Relaxed point defects in LaCuSe2 (P21/c)

Each is one defect in a periodic cell, named by the atoms that it adds and removes. Nearby atoms may have rearranged, and its site needn't be the most stable one. Unless it was free, the lattice is the bulk crystal's, which may come from another functional.

One Se vacancy (Cu12La12Se23), relaxed in r2SCAN:
47
Lattice="-6.8517 -7.5944 -0.0179 0.9355 -7.5944 -7.1821 5.9162 -7.5944 7.2" pbc="T T T"
La -0.561 -11.008 -5.761
Se -3.343 -12.339 -5.482
La -4.962 -14.889 -5.196
Cu -3.393 -17.86 -3.969
Cu -3.431 -10.084 -3.946
Se -0.087 -13.127 -3.598
Se 1.079 -9.659 -3.601
Se -0.016 -5.588 -3.568
Cu -2.307 -12.256 -3.287
La -1.047 -15.558 -2.096
La -1.003 -8.011 -2.126
Se 3.057 -14.32 -1.981
Se -3.78 -6.749 -1.976
Se -2.67 -18.008 -1.615
Se -2.595 -10.537 -1.585
La -5.299 -11.872 -1.394
La 1.513 -11.785 -1.442
Cu 2.93 -8.494 -0.55
Cu 3.001 -16.386 -0.332
Cu -3.843 -8.793 -0.32
Se 0.626 -1.791 -0.069
Se -0.662 -21.069 -0.041
Se 0.623 -16.92 0.003
Cu -3.106 -13.911 -0.023
Se -0.661 -13.445 -0.014
Se 0.637 -9.351 0.005
Se -0.639 -5.896 0.004
Cu 3.817 -13.99 0.339
Cu -3.033 -6.406 0.36
La -1.48 -10.984 1.489
La 5.35 -11.012 1.47
Se 2.638 -4.673 1.604
Se 2.609 -12.304 1.668
Se 3.793 -16.057 1.989
Se -3.102 -8.445 2.025
La 0.99 -14.827 2.144
Se 3.809 -8.544 2.062
La 1.13 -7.239 2.073
Cu 2.554 -10.206 3.311
Se 0.135 -17.319 3.605
Se -1.074 -13.131 3.576
Se 0.141 -9.654 3.601
Cu 3.391 -4.994 3.947
Cu 3.465 -12.661 3.959
La 4.842 -8.034 4.999
Se 3.29 -10.57 5.634
La 0.533 -11.789 5.713

One Se vacancy (Cu12La12Se23, charge +1, atomic moments summing to 0.4 μB), loosely relaxed in r2SCAN:
47
Lattice="-6.8517 -7.5944 -0.0179 0.9355 -7.5944 -7.1821 5.9162 -7.5944 7.2" pbc="T T T"
La -0.533 -10.975 -5.801
Se -3.307 -12.25 -5.68
La -4.9 -14.797 -5.192
Cu -3.415 -17.809 -4.024
Cu -3.375 -10.058 -3.969
Se -0.187 -13.112 -3.652
Se 1.093 -9.616 -3.617
Se -0.044 -5.543 -3.609
Cu -2.569 -12.488 -3.361
La -1.073 -15.575 -2.197
La -1.047 -7.982 -2.227
Se -3.785 -6.72 -2.06
Se 3.037 -14.328 -2.022
Se -2.598 -18.099 -1.689
Se -2.576 -10.546 -1.679
La -5.304 -11.761 -1.53
La 1.424 -11.818 -1.521
Cu 3.018 -16.39 -0.369
Cu -3.798 -8.804 -0.379
Se -0.641 -21.057 -0.085
Se 0.624 -16.871 -0.065
Se -0.759 -13.479 -0.066
Cu 2.949 -9.358 -0.082
Se 0.593 -9.295 -0.069
Se -0.587 -5.857 -0.07
Se 0.661 -1.735 -0.082
Cu -2.991 -6.361 0.242
Cu 3.817 -13.961 0.275
La 5.445 -11.032 1.439
La -1.51 -10.909 1.389
Cu -2.507 -13.892 1.649
Se 2.629 -12.231 1.577
Se 2.555 -4.624 1.605
Se 3.819 -16.025 1.928
Se 3.747 -8.568 1.99
Se -3.084 -8.412 1.955
La 1.048 -14.776 2.063
La 1.004 -7.206 2.114
Cu 2.45 -10.208 3.3
Se 0.158 -17.242 3.541
Se -1.067 -13.094 3.533
Se 0.084 -9.642 3.568
Cu 3.444 -12.613 3.892
Cu 3.352 -5.013 3.931
La 4.903 -7.998 5.002
Se 3.332 -10.519 5.553
La 0.586 -11.757 5.715
